Relaxed structures from a DFT study of these cases:
- an O vacancy with added 2 H near the interface of amorphous HfO2 on amorphous InGa3Zn2O8
- an O vacancy near the interface of amorphous HfO2 on amorphous InGa3Zn2O8

They can include metastable forms and reference structures, such as a clean host or a free molecule. Learned potentials proposed many of the starting structures, and made any amorphous part.

A periodic cell (Ga30H2Hf40In10O159Zn20, charge +4), relaxed in HSE06:
261
Lattice="11 0 0 0 11 0 0 0 25.96" pbc="T T T"
O 6.351 8.312 0.013
O 8.304 1.486 0.061
Ga 0.956 4.889 0.128
O 0.751 1.312 0.448
Ga 1.927 9.415 0.607
O 4.355 0.006 0.79
Zn 4.802 1.918 0.779
O 4.577 5.787 0.807
O 10.38 5.92 0.969
O 0.416 8.332 0.982
O 3.524 8.478 0.971
In 9.93 2.383 1.109
O 7.794 9.884 1.291
Zn 7.402 0.755 1.631
O 1.892 5.628 1.618
O 7.277 5.798 1.706
Zn 7.108 7.967 1.802
In 9.834 9.712 1.808
Zn 5.708 4.647 2.029
Ga 1.637 1.311 2.131
O 1.621 10.447 2.101
O 3.323 2.171 2.171
O 6.17 2.676 2.285
Ga 0.605 6.866 2.277
Ga 4.546 9.906 2.296
O 0.754 3.047 2.408
O 9.041 7.731 2.421
O 9.478 0.779 2.459
Zn 2.625 3.985 2.522
Ga 8.98 5.718 2.513
In 3.558 6.837 2.486
O 9.195 3.775 2.664
O 5.292 8.153 2.915
O 5.988 0.096 2.985
O 1.831 7.918 3.179
Zn 4.823 1.751 3.422
O 4.243 4.892 3.381
Zn 7.684 3.007 3.539
O 10.727 5.872 3.591
Ga 10.964 4.051 3.755
O 10.509 9.583 3.926
Ga 1.658 9.687 3.857
O 3.635 10.156 3.979
O 1.269 0.83 4.12
O 8.324 5.976 4.359
Ga 7.012 10.559 4.405
In 10.203 0.696 4.452
In 9.268 7.862 4.543
O 1.962 4.139 4.625
O 7.316 8.791 4.63
Ga 5.615 7.921 4.732
O 3.409 6.841 4.887
O 8.208 0.868 4.995
O 6.686 3.554 5.042
O 10.418 2.87 5.069
Ga 3.542 5.073 5.138
O 4.035 1.687 5.196
In 2.049 2.242 5.393
Ga 7.266 5.186 5.572
O 5.892 6.391 5.699
O 1.753 9.378 5.738
Ga 4.243 10.726 5.739
O 6.056 10.987 5.903
Ga 2.861 7.995 6.146
Zn 5.213 2.941 6.154
O 4.634 8.738 6.212
O 9.864 7.762 6.525
O 10.59 0.082 6.657
Ga 7.458 0.966 6.734
H 0.389 0.627 6.808
O 3.997 4.345 6.799
Ga 10.421 3.224 6.878
Zn 0.247 9.057 6.914
O 1.029 2.254 7.184
O 8.002 5.027 7.282
O 10.59 4.958 7.379
Zn 5.668 7.341 7.36
O 3.735 0.218 7.476
O 6.339 2.199 7.511
O 9.08 2.132 7.619
Ga 9.203 6.433 7.63
O 2.015 7.409 7.681
H 3.77 10.415 8.02
O 8.068 10.615 7.953
O 7.453 7.469 8.177
Zn 0.951 5.817 8.304
Ga 9.741 0.371 8.371
In 7.679 3.466 8.702
Zn 1.934 2.311 8.834
Ga 4.161 4.617 8.755
O 4.57 6.586 8.76
O 0.208 9.796 8.81
Zn 5.176 1.465 8.891
Ga 7.662 9.101 8.925
O 3.753 2.833 9.198
O 10.196 6.807 9.274
Ga 2.934 7.317 9.371
O 3.615 9.168 9.412
O 5.954 4.539 9.543
O 2.397 5.425 9.573
Ga 1.92 9.869 9.702
O 6.968 1.983 10.033
O 1.995 0.616 10.082
O 9.644 0.879 10.106
In 6.226 6.519 10.2
Ga 10.643 8.551 10.174
O 0.897 3.017 10.34
O 6.333 8.856 10.272
O 8.915 9.181 10.27
O 1.529 8.129 10.428
O 4.81 0.572 10.544
O 8.745 4.082 10.551
Ga 9.455 5.783 10.734
Ga 4.792 9.787 10.796
Zn 0.375 1.166 10.941
Ga 8.035 0.889 11.041
O 8.025 6.816 11.137
Ga 1.551 4.476 11.248
In 3.425 1.889 11.304
Zn 6.861 3.41 11.435
O -0.001 5.471 11.643
O 3.279 3.953 11.728
O 4.868 6.716 11.758
Ga 7.814 8.733 11.758
O 0.045 9.434 11.915
O 7.465 10.58 12.179
In 9.803 3.152 12.351
O 7.989 2.06 12.525
Ga 4.402 5.141 12.528
O 4.387 9.423 12.491
O 10.733 1.297 12.708
O 5.934 4.167 12.831
Ga 0.999 8.126 12.828
O 2.645 1.01 12.969
O 2.017 6.558 13.013
O 0.943 3.658 13.132
Zn 5.512 7.991 13.236
O 7.42 8.117 13.402
Zn 10.254 10.491 13.35
O 10.43 7.373 13.561
O 9.364 4.52 13.771
Zn 3.364 10.305 13.818
Hf 0.212 5.524 13.904
Hf 7.174 0.741 14.103
Hf 1.275 1.888 14.177
O 1.964 8.788 14.31
O 4.229 5.332 14.39
O 5.457 1.964 14.454
Zn 8.76 7.326 14.596
O 8.812 10.641 14.643
Hf 3.083 7.01 14.846
Hf 5.644 3.965 14.928
O 4.826 8.03 15.024
O 0.473 0.063 15.066
O 10.585 2.468 15.248
O 5.979 10.634 15.335
O 8.068 2.057 15.381
O 1.642 5.626 15.387
O 2.532 2.462 15.61
O 7.181 4.93 15.692
O 10.12 5.784 15.721
O 3.178 10.742 15.687
Hf 9.147 3.944 15.816
Hf 9.702 0.853 16.036
Hf 4.57 1.143 16.161
O 7.881 7.694 16.29
Hf 1.397 9.603 16.311
Hf 6.141 8.878 16.495
O 4.96 3.351 16.691
O 2.573 7.718 16.698
O 10.942 8.057 16.709
O 0.132 3.97 17.14
Hf 0.705 6.174 17.105
Hf 1.973 3.085 17.418
O 10.356 10.39 17.404
O 5.45 7.195 17.526
O 5.966 1.141 17.627
O 8.577 4.366 17.689
Hf 7.034 5.819 17.681
O 9.482 1.821 17.842
Hf 9.203 8.514 17.773
O 7.613 9.802 17.763
O 3.495 1.786 18.01
O 2.195 10.012 18.041
O 2.295 4.958 18.084
O 5.038 9.657 18.058
Hf 3.669 8.106 18.481
O 1.022 1.72 18.603
Hf 5.347 2.818 18.741
O 8.315 6.918 18.756
Hf 10.1 3.626 18.909
O 10.802 5.751 18.938
O 6.053 4.743 19.011
O 1.678 7.547 19.108
Hf 10.185 0.438 19.19
Hf 6.486 10.929 19.217
Hf 2.75 0.439 19.42
O 10.189 8.492 19.556
O 3.871 6.493 19.721
O 6.99 2.105 19.788
Hf 1.804 5.664 19.985
O 4.727 0.924 20.052
O 8.459 10.774 20.076
O 3.332 9.447 20.177
O 0.811 3.867 20.304
O 8.905 4.526 20.273
O 0.812 10.833 20.291
O 9.905 2.072 20.444
O 4.324 3.44 20.409
Hf 9.519 6.483 20.481
Hf 0.993 8.803 20.584
O 6.22 9.739 20.93
Hf 4.763 5.327 21.144
O 2.464 1.613 21.181
Hf 7.71 3.209 21.284
O 0.44 6.797 21.34
O 8.129 7.672 21.35
Hf 0.63 2.244 21.513
O 6.688 4.907 21.826
O 2.717 5.591 21.788
Hf 8.159 9.627 21.778
Hf 4.468 9.044 21.901
Hf 4.34 1.989 21.968
O 5.341 7.157 22.031
O 10.322 9.422 21.983
O 2.354 8.447 22.188
O 6.334 2.151 22.548
O 9.157 5.678 22.518
O 4.341 10.966 22.591
O 8.817 2.744 22.941
O 4.309 3.946 22.87
Hf 7.254 6.658 22.922
O 0.599 3.425 23.129
Hf 1.71 6.795 23.1
O 0.504 0.918 23.272
O 7.139 8.717 23.416
O 8.688 10.745 23.489
Hf 10.699 10.152 23.75
Hf 9.789 4.317 23.816
O 3.301 1.723 24.129
O 0.468 8.249 24.073
O 4.333 8.914 24.061
Hf 7.24 2.224 24.414
O 0.347 5.807 24.502
O 5.828 5.942 24.475
O 3.155 6.33 24.454
Hf 4.032 10.848 24.604
Hf 1.387 2.144 24.682
Hf 4.212 4.48 24.717
O 8.494 6.795 24.749
O 6.191 0.327 24.83
O 8.111 4.024 24.944
O 2.049 10.351 25.022
Hf 7.53 9.822 25.081
O 5.559 3.08 25.416
Hf 4.664 7.447 25.399
Hf 10.245 7.384 25.401
O 10.774 3.503 25.549
O 2.416 3.825 25.509
O 9.618 9.43 25.467
Zn 7.312 5.556 25.766

A periodic cell (Ga30H2Hf40In10O159Zn20, charge +2), relaxed in HSE06:
261
Lattice="11 0 0 0 11 0 0 0 25.96" pbc="T T T"
O 8.15 1.483 0.015
O 6.162 8.438 0.028
Ga 0.802 4.894 0.124
O 0.584 1.364 0.376
Ga 1.746 9.375 0.518
O 4.236 0.027 0.685
Zn 4.675 1.939 0.797
O 4.424 5.814 0.798
O 10.189 5.878 0.937
O 0.377 8.166 0.862
O 3.37 8.507 0.968
In 9.736 2.44 1.093
O 7.632 9.996 1.271
O 1.734 5.595 1.63
Zn 7.237 0.856 1.696
O 7.107 5.808 1.66
Zn 7 7.99 1.747
In 9.7 9.825 1.749
O 1.062 10.425 1.901
Ga 1.408 1.314 2.088
O 3.125 2.126 2.11
Zn 5.596 4.627 2.089
Ga 4.479 9.832 2.086
Ga 0.412 6.816 2.24
O 6.035 2.59 2.299
O 0.554 3.065 2.341
O 8.913 7.798 2.323
O 9.298 0.856 2.488
Zn 2.479 3.946 2.526
Ga 8.788 5.693 2.497
In 3.393 6.825 2.519
O 8.975 3.769 2.685
O 5.18 8.135 2.896
O 5.712 0.053 3.051
O 1.599 7.882 3.18
O 4.091 4.887 3.354
Zn 4.575 1.715 3.467
O 3.212 10.135 3.479
O 10.497 5.865 3.566
Ga 1.294 9.67 3.636
Zn 7.57 2.89 3.711
Ga 10.841 4.06 3.738
O 10.327 9.602 3.877
O 1.105 0.807 4.016
O 8.002 6.131 4.234
H 3.649 9.901 4.318
In 10.015 0.733 4.529
In 9.06 7.926 4.465
O 1.785 4.111 4.55
Ga 6.714 10.759 4.552
Ga 5.59 8.026 4.716
O 7.188 9.009 4.681
O 7.959 1.114 4.949
O 3.19 6.76 4.876
O 6.43 3.706 4.986
O 10.305 2.901 5.055
Ga 3.383 4.984 5.138
O 3.839 1.959 5.186
In 1.844 2.189 5.395
Ga 7.093 5.28 5.551
O 1.536 9.352 5.634
O 4.28 9.024 5.72
O 5.813 6.602 5.809
H 1.853 10.176 6.023
O 5.915 0.308 6.102
Ga 2.76 7.949 6.122
Zn 5.111 2.927 6.248
O 9.726 7.742 6.4
O 10.418 0.136 6.486
O 3.964 4.473 6.816
Zn 10.805 9.242 6.823
Ga 7.522 1.123 6.878
Ga 10.349 3.335 6.853
O 8.021 5.03 7.127
Ga 4.733 10.302 7.065
O 0.995 2.533 7.217
O 10.593 5.063 7.343
O 9.053 2.256 7.631
O 6.354 2.372 7.612
Ga 9.178 6.451 7.626
Zn 5.791 7.353 7.554
O 2.068 7.493 7.726
O 5.898 9.228 7.947
O 8.133 10.797 8.072
Ga 9.92 0.387 8.303
Zn 0.936 5.912 8.344
O 7.623 7.319 8.42
O 0.093 9.853 8.642
In 7.724 3.621 8.727
Ga 4.169 4.738 8.762
Zn 1.739 2.599 8.908
O 4.558 6.659 8.904
Ga 7.548 9.175 8.86
Ga 3.238 10.71 8.954
O 3.741 2.91 9.123
O 10.268 6.816 9.225
Zn 5.449 1.907 9.274
O 5.988 4.613 9.501
Ga 2.882 7.437 9.468
O 2.411 5.468 9.576
O 1.978 0.744 9.767
O 3.525 9.121 9.907
Ga 10.765 8.652 9.997
O 9.909 1.019 10.08
O 4.599 0.452 10.219
O 7.113 2.094 10.228
In 6.378 6.558 10.246
O 8.982 9.213 10.198
O 8.887 4.15 10.442
O 6.496 8.804 10.483
O 1.337 7.752 10.584
O 1.247 3.105 10.707
Ga 9.597 5.849 10.717
Ga 4.973 9.741 10.911
Zn 0.544 0.3 10.977
Ga 8.315 0.93 11.024
In 3.206 2.015 11.149
O 8.172 6.779 11.287
Ga 1.91 4.809 11.373
O 3.611 4.021 11.644
Zn 7.41 3.506 11.711
O 0.028 5.219 11.679
Ga 8.01 8.774 11.731
O 0.151 9.551 11.844
O 5.14 6.704 11.929
In 10.409 3.05 12.045
O 7.658 10.683 12.199
O 8.486 2.056 12.53
Ga 4.758 5.058 12.547
Ga 1.17 7.987 12.473
O 0.184 1.206 12.717
O 4.909 9.578 12.663
O 2.16 6.265 12.8
O 3.003 0.943 12.875
O 6.26 4.128 13.014
O 1.346 3.623 13.329
Zn 5.835 7.979 13.318
O 10.666 7.325 13.392
O 7.72 8.259 13.435
Zn 10.47 10.429 13.428
Zn 3.487 10.178 13.68
O 9.768 4.133 13.815
Hf 0.312 5.443 13.859
O 2.194 8.594 13.995
Hf 7.455 0.741 14.107
Hf 1.677 1.845 14.108
O 4.315 5.217 14.381
Zn 9.018 7.418 14.573
O 5.79 1.994 14.729
Hf 3.21 6.901 14.72
O 9.014 10.67 14.701
O 4.958 7.886 15.024
O 0.614 10.789 15.029
Hf 5.737 3.979 15.072
O 8.521 2.099 15.344
O 6.183 10.588 15.322
O 1.697 5.649 15.366
O 3.122 2.435 15.486
O 7.337 5.013 15.61
O 10.104 5.91 15.594
O 3.301 10.581 15.554
O 0.49 2.168 15.741
Hf 9.142 4.058 15.802
Hf 10.009 0.841 16.092
Hf 4.652 0.951 16.124
O 7.981 7.845 16.185
Hf 1.582 9.44 16.183
Hf 6.204 8.828 16.467
O 2.726 7.678 16.596
O 0.009 8.076 16.697
O 10.971 4.089 17.049
Hf 1.87 2.983 17.133
O 5.424 3.97 17.069
Hf 0.68 6.162 17.065
O 10.164 10.363 17.476
O 5.976 1.211 17.625
O 5.511 7.173 17.604
O 8.472 4.265 17.736
Hf 9.159 8.478 17.745
Hf 6.869 5.593 17.825
O 9.565 1.816 17.867
O 3.525 1.857 17.875
O 4.96 9.708 17.928
O 7.521 9.681 17.913
O 2.164 10.064 17.915
O 2.178 4.824 18.006
Hf 3.701 8.068 18.441
O 1.096 1.785 18.55
O 8.257 6.835 18.707
Hf 5.282 2.827 18.806
Hf 10.081 3.636 18.902
O 10.767 5.759 18.914
O 1.676 7.514 19
Hf 10.065 0.397 19.239
Hf 6.406 10.926 19.204
Hf 2.678 0.504 19.303
O 6.151 4.712 19.475
O 3.839 6.411 19.648
O 10.142 8.442 19.553
O 6.91 2.086 19.812
Hf 1.778 5.62 19.912
O 4.625 0.941 19.994
O 3.275 9.401 20.099
O 8.349 10.808 20.107
O 0.778 10.787 20.165
O 0.75 3.893 20.329
O 8.909 4.52 20.318
O 9.905 2.059 20.422
O 4.183 3.45 20.428
Hf 9.452 6.519 20.45
Hf 0.977 8.778 20.492
O 6.118 9.76 20.915
O 2.37 1.577 21.137
Hf 7.539 3.327 21.241
Hf 4.71 5.335 21.178
O 0.392 6.807 21.275
O 8.049 7.713 21.342
Hf 0.572 2.271 21.503
O 2.646 5.638 21.75
Hf 8.065 9.663 21.792
Hf 4.366 9.064 21.866
O 10.223 9.514 21.933
Hf 4.205 2.011 21.976
O 6.592 4.949 22.018
O 5.254 7.199 21.998
O 2.253 8.475 22.153
O 6.195 2.187 22.515
O 9.09 5.776 22.543
O 4.234 10.98 22.546
O 8.669 2.804 22.871
O 4.181 3.969 22.891
Hf 7.176 6.731 22.944
O 0.491 3.468 23.111
Hf 1.589 6.811 23.054
O 0.404 0.955 23.235
O 7.034 8.785 23.426
O 8.606 10.782 23.503
Hf 10.613 10.184 23.724
Hf 9.671 4.328 23.769
O 0.296 8.247 23.988
O 4.201 8.926 24.031
O 3.16 1.733 24.069
Hf 7.098 2.265 24.375
O 3.022 6.367 24.432
O 0.234 5.824 24.49
O 5.692 6 24.483
Hf 3.896 10.862 24.549
O 6.054 0.373 24.747
Hf 1.252 2.193 24.657
Hf 4.08 4.523 24.738
O 8.312 6.857 24.783
O 8.002 4.04 24.923
O 1.895 10.334 24.952
Hf 7.417 9.926 25.093
O 5.428 3.11 25.415
Hf 10.114 7.388 25.367
Hf 4.533 7.468 25.392
O 10.622 3.522 25.509
O 2.284 3.851 25.49
O 9.539 9.472 25.494
Zn 7.17 5.541 25.743

A periodic cell (Ga30H2Hf40In10O159Zn20, charge +2), relaxed in HSE06:
261
Lattice="11 0 0 0 11 0 0 0 25.96" pbc="T T T"
O 6.191 8.415 0.019
O 8.152 1.518 0.053
Ga 0.815 4.893 0.125
O 0.598 1.351 0.418
Ga 1.766 9.417 0.572
O 4.238 0.049 0.727
Zn 4.692 1.951 0.794
O 4.429 5.835 0.809
O 10.222 5.908 0.941
O 0.318 8.263 0.905
O 3.389 8.54 0.983
In 9.761 2.432 1.111
O 7.71 9.935 1.269
O 1.748 5.621 1.62
Zn 7.295 0.793 1.677
O 7.124 5.828 1.673
Zn 7.007 8.013 1.772
In 9.762 9.783 1.793
O 1.189 10.443 2.006
Ga 1.432 1.327 2.133
O 3.141 2.157 2.145
Zn 5.58 4.669 2.052
Ga 0.437 6.85 2.247
Ga 4.426 9.893 2.191
O 5.992 2.676 2.325
O 0.565 3.095 2.339
O 8.926 7.764 2.392
O 9.305 0.847 2.506
Zn 2.475 3.976 2.534
Ga 8.8 5.737 2.525
In 3.41 6.842 2.517
O 8.99 3.793 2.701
O 5.178 8.165 2.898
O 5.813 0.113 2.986
O 1.658 7.928 3.127
Zn 4.58 1.752 3.439
O 4.107 4.88 3.359
O 10.545 5.881 3.581
Zn 7.508 2.986 3.652
Ga 10.809 4.063 3.72
O 3.372 10.293 3.71
Ga 1.429 9.697 3.768
O 10.336 9.617 3.912
O 1.09 0.873 4.044
O 8.059 6.072 4.306
Ga 6.816 10.673 4.448
In 9.104 7.908 4.527
In 10.028 0.71 4.551
O 1.842 4.067 4.573
O 7.191 8.923 4.646
Ga 5.535 7.986 4.717
O 3.213 6.776 4.836
O 7.967 1.044 4.978
O 6.412 3.665 5.048
O 10.337 2.917 5.075
Ga 3.383 5.021 5.129
O 3.756 1.62 5.286
In 1.723 2.203 5.485
Ga 3.974 10.693 5.487
Ga 7.072 5.274 5.603
O 1.613 9.377 5.613
O 5.805 6.593 5.845
O 5.795 0.095 5.937
O 4.335 8.889 5.892
Ga 2.675 7.968 6.069
Zn 5.024 2.901 6.24
O 9.736 7.888 6.477
O 10.514 0.217 6.561
Ga 7.361 1.047 6.784
Ga 10.304 3.457 6.848
O 3.922 4.41 6.781
Zn 0.019 9.328 6.76
O 8.041 5.042 7.156
H 5.845 9.977 7.218
O 0.93 2.635 7.305
O 10.589 5.184 7.255
H 2.979 10.843 7.324
Zn 5.638 7.565 7.507
O 6.269 2.277 7.556
O 9.011 2.341 7.584
Ga 9.171 6.533 7.628
O 2.082 7.402 7.695
O 5.883 9.428 8.017
O 8.131 10.823 7.957
Ga 9.805 0.671 8.193
Zn 0.947 5.897 8.33
O 7.57 7.382 8.342
In 7.662 3.618 8.698
O 0.537 9.731 8.659
Ga 4.158 4.708 8.764
Ga 7.59 9.208 8.835
Ga 2.329 10.34 8.754
O 4.562 6.663 8.861
Zn 1.762 2.608 8.968
O 3.746 2.885 9.088
Zn 5.413 1.751 9.208
O 10.287 6.839 9.234
Ga 2.893 7.391 9.437
O 5.967 4.61 9.475
O 2.421 5.424 9.58
O 3.48 9.171 9.594
O 1.978 0.753 9.849
O 9.899 0.973 10.008
Ga 10.832 8.636 10.007
O 7.142 2.09 10.129
O 9.041 9.246 10.111
In 6.38 6.579 10.162
O 8.865 4.174 10.413
O 6.475 8.851 10.422
O 4.769 0.578 10.501
O 1.414 7.745 10.616
O 1.194 3.091 10.741
Ga 9.594 5.857 10.707
Ga 4.865 9.783 10.72
Zn 0.514 0.371 11.033
Ga 8.299 0.939 10.988
In 3.299 1.927 11.159
O 8.173 6.833 11.205
Ga 1.9 4.754 11.406
Zn 7.378 3.501 11.643
O 3.597 3.955 11.658
O 0.016 5.243 11.686
Ga 7.994 8.795 11.664
O 5.153 6.627 11.844
O 0.163 9.55 11.825
In 10.378 3.085 12.058
O 7.699 10.678 12.171
O 4.622 9.342 12.435
O 8.462 2.069 12.484
Ga 4.766 5.012 12.513
Ga 1.189 7.979 12.493
O 0.107 1.218 12.752
O 2.156 6.253 12.822
O 2.934 0.909 12.904
O 6.272 4.095 12.995
Zn 5.772 7.972 13.202
O 1.321 3.645 13.331
O 10.644 7.344 13.385
O 7.662 8.257 13.364
Zn 10.461 10.396 13.432
Zn 3.501 10.162 13.647
O 9.749 4.153 13.817
Hf 0.299 5.463 13.87
O 2.156 8.569 14.046
Hf 7.461 0.754 14.088
Hf 1.642 1.859 14.1
O 4.33 5.203 14.354
Zn 8.976 7.44 14.516
O 5.782 1.992 14.718
Hf 3.217 6.88 14.716
O 8.999 10.66 14.694
O 4.965 7.886 14.964
O 0.604 10.782 15.033
Hf 5.757 3.979 15.054
O 8.516 2.096 15.328
O 6.173 10.583 15.266
O 1.697 5.634 15.373
O 3.092 2.409 15.485
O 3.33 10.547 15.528
O 7.349 5.016 15.609
O 10.108 5.911 15.604
O 0.462 2.17 15.741
Hf 9.156 4.056 15.81
Hf 9.997 0.828 16.088
Hf 4.64 0.948 16.105
O 7.991 7.86 16.142
Hf 1.6 9.424 16.155
Hf 6.2 8.819 16.419
O 2.741 7.656 16.597
O 0.024 8.077 16.698
Hf 1.861 2.97 17.134
O 5.428 3.952 17.05
O 10.973 4.085 17.059
Hf 0.689 6.162 17.068
O 10.146 10.357 17.477
O 5.971 1.198 17.608
O 5.516 7.163 17.564
O 8.47 4.252 17.737
Hf 9.158 8.47 17.725
Hf 6.867 5.583 17.812
O 3.522 1.848 17.871
O 9.562 1.812 17.865
O 4.968 9.694 17.905
O 7.514 9.666 17.884
O 2.18 10.056 17.896
O 2.183 4.806 18.012
Hf 3.71 8.061 18.428
O 1.089 1.769 18.551
O 8.26 6.826 18.685
Hf 5.282 2.816 18.796
Hf 10.08 3.628 18.906
O 10.773 5.746 18.918
O 1.68 7.499 18.993
Hf 10.071 0.394 19.234
Hf 6.404 10.905 19.177
Hf 2.679 0.486 19.296
O 6.138 4.71 19.46
O 10.144 8.424 19.54
O 3.849 6.406 19.638
O 6.909 2.079 19.809
Hf 1.783 5.606 19.91
O 4.626 0.926 19.986
O 3.283 9.394 20.091
O 8.349 10.791 20.085
O 0.781 10.769 20.158
O 0.751 3.882 20.338
O 8.903 4.513 20.315
O 9.905 2.049 20.432
O 4.187 3.435 20.424
Hf 9.456 6.511 20.441
Hf 0.979 8.761 20.48
O 6.117 9.745 20.897
O 2.371 1.56 21.143
Hf 7.549 3.305 21.245
Hf 4.72 5.325 21.161
O 0.397 6.799 21.276
O 8.045 7.695 21.331
Hf 0.578 2.263 21.513
O 2.657 5.631 21.744
Hf 8.06 9.65 21.772
Hf 4.37 9.058 21.866
O 10.218 9.49 21.923
Hf 4.212 1.995 21.971
O 6.598 4.934 22.008
O 5.255 7.186 21.996
O 2.263 8.467 22.143
O 6.202 2.178 22.527
O 9.097 5.763 22.542
O 4.251 10.973 22.561
O 8.679 2.793 22.882
O 4.186 3.957 22.884
Hf 7.179 6.715 22.938
Hf 1.605 6.807 23.05
O 0.507 3.45 23.127
O 0.406 0.943 23.252
O 7.026 8.772 23.406
O 8.595 10.776 23.478
Hf 10.604 10.171 23.707
Hf 9.686 4.322 23.773
O 0.333 8.251 23.996
O 4.206 8.925 24.038
O 3.174 1.725 24.081
Hf 7.108 2.264 24.384
O 3.036 6.364 24.433
O 0.246 5.822 24.487
O 5.702 5.998 24.492
Hf 3.917 10.859 24.574
Hf 1.266 2.167 24.68
Hf 4.087 4.524 24.72
O 6.081 0.361 24.783
O 8.335 6.871 24.775
O 8.008 4.052 24.918
O 1.922 10.358 24.993
Hf 7.435 9.882 25.077
O 5.438 3.116 25.414
Hf 10.134 7.395 25.362
Hf 4.541 7.478 25.405
O 9.539 9.466 25.449
O 10.634 3.516 25.52
O 2.296 3.843 25.495
Zn 7.196 5.562 25.75
